Relaxed structures: amorphous Sn0.8Si0.2O2 on 4H-SiC

The learned potential PET-MAD made the insulator by melting and quenching. DFT then relaxed each cell, the stacks only partly.

A periodic stack with two interfaces, and hydrogen caps where the channel is cut (C120H24O82Si127Sn28), relaxed in r2SCAN:
381
Lattice="9.2284 5.328 0 -9.2284 5.328 0 0 0 46.1084" pbc="T T T"
Si 1.545 2.641 0.04
Si -1.568 2.672 0.008
Si 1.543 7.98 0.009
Si -0.01 5.303 0.086
Si 3.058 5.311 0.068
Si 4.621 7.974 0.055
C -0.013 1.772 0.59
C -4.615 4.435 0.581
C 4.601 4.41 0.587
C 7.683 4.442 0.589
C -6.161 7.079 0.631
C -3.094 7.107 0.622
C -0.005 7.094 0.62
C 6.147 7.089 0.648
C 1.517 9.761 0.597
C -1.546 4.433 0.656
C 1.528 4.418 0.653
C 3.079 7.092 0.653
Si -0.002 1.772 2.502
Si -4.613 4.442 2.499
Si -1.542 4.439 2.529
Si 1.536 4.433 2.539
Si 4.616 4.43 2.499
Si 7.69 4.44 2.495
Si -6.151 7.097 2.511
Si -3.083 7.106 2.502
Si -0.003 7.104 2.515
Si 3.079 7.102 2.532
Si 6.153 7.1 2.523
Si 1.532 9.769 2.498
C -1.538 0.888 3.142
C 1.538 0.888 3.142
C -6.152 3.552 3.142
C -3.076 3.552 3.142
C 0 3.552 3.142
C 3.076 3.552 3.142
C 6.152 3.552 3.142
C -4.614 6.216 3.142
C -1.538 6.216 3.142
C 1.538 6.216 3.142
C 4.614 6.216 3.142
C 0 8.88 3.142
Si -1.538 0.888 5.036
Si 1.538 0.888 5.036
Si -6.152 3.552 5.036
Si -3.076 3.552 5.036
Si 0 3.552 5.036
Si 3.076 3.552 5.036
Si 6.152 3.552 5.036
Si -4.614 6.216 5.036
Si -1.538 6.216 5.036
Si 1.538 6.216 5.036
Si 4.614 6.216 5.036
Si 0 8.88 5.036
C -3.076 1.776 5.666
C 0 1.776 5.666
C 3.076 1.776 5.666
C -7.69 4.44 5.666
C -4.614 4.44 5.666
C -1.538 4.44 5.666
C 1.538 4.44 5.666
C 4.614 4.44 5.666
C 7.69 4.44 5.666
C -3.076 7.104 5.666
C 0 7.104 5.666
C 3.076 7.104 5.666
Si -3.076 1.776 7.554
Si 0 1.776 7.554
Si 3.076 1.776 7.554
Si -7.69 4.44 7.554
Si -4.614 4.44 7.554
Si -1.538 4.44 7.554
Si 1.538 4.44 7.554
Si 4.614 4.44 7.554
Si 7.69 4.44 7.554
Si -3.076 7.104 7.554
Si 0 7.104 7.554
Si 3.076 7.104 7.554
C 0 0 8.178
C -4.614 2.664 8.178
C -1.538 2.664 8.178
C 1.538 2.664 8.178
C 4.614 2.664 8.178
C -6.152 5.328 8.178
C -3.076 5.328 8.178
C 0 5.328 8.178
C 3.076 5.328 8.178
C 6.152 5.328 8.178
C -1.538 7.992 8.178
C 1.538 7.992 8.178
Si 0 0 10.071
Si -4.614 2.664 10.071
Si -1.538 2.664 10.071
Si 1.538 2.664 10.071
Si 4.614 2.664 10.071
Si -6.152 5.328 10.071
Si -3.076 5.328 10.071
Si 0 5.328 10.071
Si 3.076 5.328 10.071
Si 6.152 5.328 10.071
Si -1.538 7.992 10.071
Si 1.538 7.992 10.071
C -3.076 1.776 10.702
C 0 1.776 10.702
C 3.076 1.776 10.702
C -7.69 4.44 10.702
C -4.614 4.44 10.702
C -1.538 4.44 10.702
C 1.538 4.44 10.702
C 4.614 4.44 10.702
C 7.69 4.44 10.702
C -3.076 7.104 10.702
C 0 7.104 10.702
C 3.076 7.104 10.702
H -3.076 1.776 11.772
H 0 1.776 11.772
H 3.076 1.776 11.772
H -7.69 4.44 11.772
H -4.614 4.44 11.772
H -1.538 4.44 11.772
H 1.538 4.44 11.772
H 4.614 4.44 11.772
H 7.69 4.44 11.772
H -3.076 7.104 11.772
H 0 7.104 11.772
H 3.076 7.104 11.772
H -3.076 1.776 15.632
H 0 1.776 15.632
H 3.076 1.776 15.632
H -7.69 4.44 15.632
H -4.614 4.44 15.632
H -1.538 4.44 15.632
H 1.538 4.44 15.632
H 4.614 4.44 15.632
H 7.69 4.44 15.632
H -3.076 7.104 15.632
H 0 7.104 15.632
H 3.076 7.104 15.632
C -3.076 1.776 16.702
C 0 1.776 16.702
C 3.076 1.776 16.702
C -7.69 4.44 16.702
C -4.614 4.44 16.702
C -1.538 4.44 16.702
C 1.538 4.44 16.702
C 4.614 4.44 16.702
C 7.69 4.44 16.702
C -3.076 7.104 16.702
C 0 7.104 16.702
C 3.076 7.104 16.702
Si 0 0 17.333
Si -4.614 2.664 17.333
Si -1.538 2.664 17.333
Si 1.538 2.664 17.333
Si 4.614 2.664 17.333
Si -6.152 5.328 17.333
Si -3.076 5.328 17.333
Si 0 5.328 17.333
Si 3.076 5.328 17.333
Si 6.152 5.328 17.333
Si -1.538 7.992 17.333
Si 1.538 7.992 17.333
C 0 0 19.227
C -4.614 2.664 19.227
C -1.538 2.664 19.227
C 1.538 2.664 19.227
C 4.614 2.664 19.227
C -6.152 5.328 19.227
C -3.076 5.328 19.227
C 0 5.328 19.227
C 3.076 5.328 19.227
C 6.152 5.328 19.227
C -1.538 7.992 19.227
C 1.538 7.992 19.227
Si -3.076 1.776 19.85
Si 0 1.776 19.85
Si 3.076 1.776 19.85
Si -7.69 4.44 19.85
Si -4.614 4.44 19.85
Si -1.538 4.44 19.85
Si 1.538 4.44 19.85
Si 4.614 4.44 19.85
Si 7.69 4.44 19.85
Si -3.076 7.104 19.85
Si 0 7.104 19.85
Si 3.076 7.104 19.85
C -3.076 1.776 21.738
C 0 1.776 21.738
C 3.076 1.776 21.738
C -7.69 4.44 21.738
C -4.614 4.44 21.738
C -1.538 4.44 21.738
C 1.538 4.44 21.738
C 4.614 4.44 21.738
C 7.69 4.44 21.738
C -3.076 7.104 21.738
C 0 7.104 21.738
C 3.076 7.104 21.738
Si -1.538 0.888 22.369
Si 1.538 0.888 22.369
Si -6.152 3.552 22.369
Si -3.076 3.552 22.369
Si 0 3.552 22.369
Si 3.076 3.552 22.369
Si 6.152 3.552 22.369
Si -4.614 6.216 22.369
Si -1.538 6.216 22.369
Si 1.538 6.216 22.369
Si 4.614 6.216 22.369
Si 0 8.88 22.369
C -1.538 0.888 24.262
C 1.538 0.888 24.262
C -6.152 3.552 24.262
C -3.076 3.552 24.262
C 0 3.552 24.262
C 3.076 3.552 24.262
C 6.152 3.552 24.262
C -4.614 6.216 24.262
C -1.538 6.216 24.262
C 1.538 6.216 24.262
C 4.614 6.216 24.262
C 0 8.88 24.262
Si -3.062 1.771 24.895
Si -0.004 1.77 24.869
Si 3.083 1.783 24.878
Si -4.614 4.439 24.884
Si -1.543 4.448 24.894
Si 1.544 4.447 24.887
Si 4.617 4.436 24.903
Si -3.067 7.114 24.925
Si -0.001 7.104 24.917
Si 3.076 7.098 24.887
Si -1.537 9.767 24.911
Si 1.53 9.761 24.885
C 0.003 1.776 26.737
C -3.032 1.768 26.787
C 3.091 1.796 26.77
C -4.619 4.443 26.76
C 4.625 4.435 26.8
C -1.546 4.47 26.782
C 1.555 4.458 26.783
C 7.7 4.451 26.807
C -3.048 7.136 26.847
C 0.012 7.111 26.836
C 3.091 7.09 26.756
C 1.514 9.758 26.766
Si -4.584 2.646 27.344
Si 1.534 2.666 27.296
Si -6.186 5.323 27.316
Si -0.004 0.016 27.405
Si -1.518 2.693 27.381
Si 4.629 2.674 27.445
Si -3.096 5.346 27.428
Si 0.006 5.34 27.402
Si 3.111 5.33 27.436
Si 1.577 7.982 27.422
Si 6.162 5.319 27.451
Si -1.489 8.037 27.529
O -6.333 5.422 28.928
O 4.74 7.823 28.936
O 1.312 2.729 28.966
O -1.286 2.851 29.015
O 1.671 7.941 29.047
O -0.057 0.104 29.073
O 0.057 5.136 29.066
O 6.14 5.183 29.081
O 3.229 5.341 29.101
O -3.208 5.387 29.053
O 4.574 2.647 29.155
O -1.338 8.139 29.158
Si -0.002 3.635 29.645
Sn -4.809 5.887 30.098
Sn 3.257 7.547 30.164
Sn 4.747 4.428 30.316
Sn 0.937 1.234 30.547
Sn -0.897 9.379 30.665
O -5.185 3.989 30.922
O 0.344 3.19 31.142
O -6.393 6.83 31.132
O 1.037 9.977 31.214
O -0.938 0.879 31.443
O 6.486 3.925 31.443
O 4.147 6.105 31.4
O -3.919 6.081 31.939
O 2.213 7.649 31.888
O -2.539 3.099 31.975
O 4.179 3.617 32.218
O -0.417 8.18 32.374
Si -1.78 1.779 32.564
Sn -4.114 4.102 32.58
Sn -5.53 7.056 32.969
Sn 1.573 9.326 33.038
O 6.317 6.109 33.136
Sn 3.125 6.391 33.188
O 1.378 5.241 33.294
Sn 5.781 4.223 33.403
O -5.947 5.043 33.378
Sn 0.052 6.807 33.698
O -0.791 2.282 33.785
O 4.35 7.912 33.886
O 2.184 2.369 33.981
O -1.071 5.248 34.135
Sn 0.639 3.535 34.159
O -3.836 7.529 34.234
O 1.743 7.672 34.315
O 0.292 10.172 34.272
O -3.513 4.458 34.546
O 3.986 5.097 34.475
Sn -2.574 6.202 35.133
O 6.648 4.589 35.203
Si -4.252 3.171 35.314
O -1.027 7.61 35.329
O -3.253 2.034 35.89
Sn -0.526 9.596 35.929
O 1.218 3.837 36.144
Sn 3.264 4.913 36.341
Si 6.317 5.809 36.34
O -5.277 3.793 36.362
O -7.754 6.1 36.515
O 2.353 6.526 36.81
O -2.708 5.414 36.909
O 7.795 5.69 37.014
O 3.477 3.139 37.181
O 5.04 5.321 37.189
O 0.898 8.888 37.228
Sn -6.61 4.774 37.408
Sn 1.577 2.397 37.656
O -2.668 8.075 37.781
O 0.039 5.84 38.339
Sn -1.773 6.408 38.314
Sn 1.487 7.26 38.404
O -5.994 6.399 38.547
Sn -4.468 7.783 38.589
O 2.864 8.824 38.937
O 0.301 1.704 39.084
O 1.93 3.67 39.474
O -3.38 6.253 39.578
O 3.196 6.395 39.616
O 0.448 7.939 39.977
O 4.874 3.705 40.097
Sn 3.875 8.078 40.479
Sn 3.266 4.632 40.606
O -3.834 3.926 40.668
Sn 0.84 2.464 40.794
Si -3.688 5.509 41.041
Si 0.647 8.101 41.551
O -5.018 6.075 41.724
O -2.306 5.761 41.783
O 2.338 8.314 41.836
O 2.659 3.112 42.021
O -0.001 3.762 41.988
O 2.389 5.635 42.101
O 4.74 6.959 42.079
O -0.105 9.411 42.087
O -1.369 1.025 42.233
O 1.249 0.983 42.215
O 0.137 6.835 42.391
Si -0.093 0.185 42.803
Sn -6.036 6.861 43.238
Sn 1.381 4.326 43.294
Sn -1.481 6.316 43.437
Sn 6.353 6.978 43.361
Sn 3.055 7.107 43.398
O -0.03 0.073 44.411
O -6.221 5.322 44.441
O -4.739 7.862 44.402
O -1.67 2.724 44.484
O 1.657 2.696 44.477
O -0.015 5.228 44.505
O 2.876 5.35 44.513
O -2.925 5.381 44.469
O 6.073 5.374 44.452
O 4.641 7.833 44.481
O 1.661 7.947 44.494
O -1.549 7.979 44.475
Si -4.638 7.95 46.034
Si -6.171 5.313 46.075
Si -3.06 5.338 46.087
Si 6.131 5.316 46.084
Si 9.214 5.326 46.052
Si -1.559 7.991 46.1
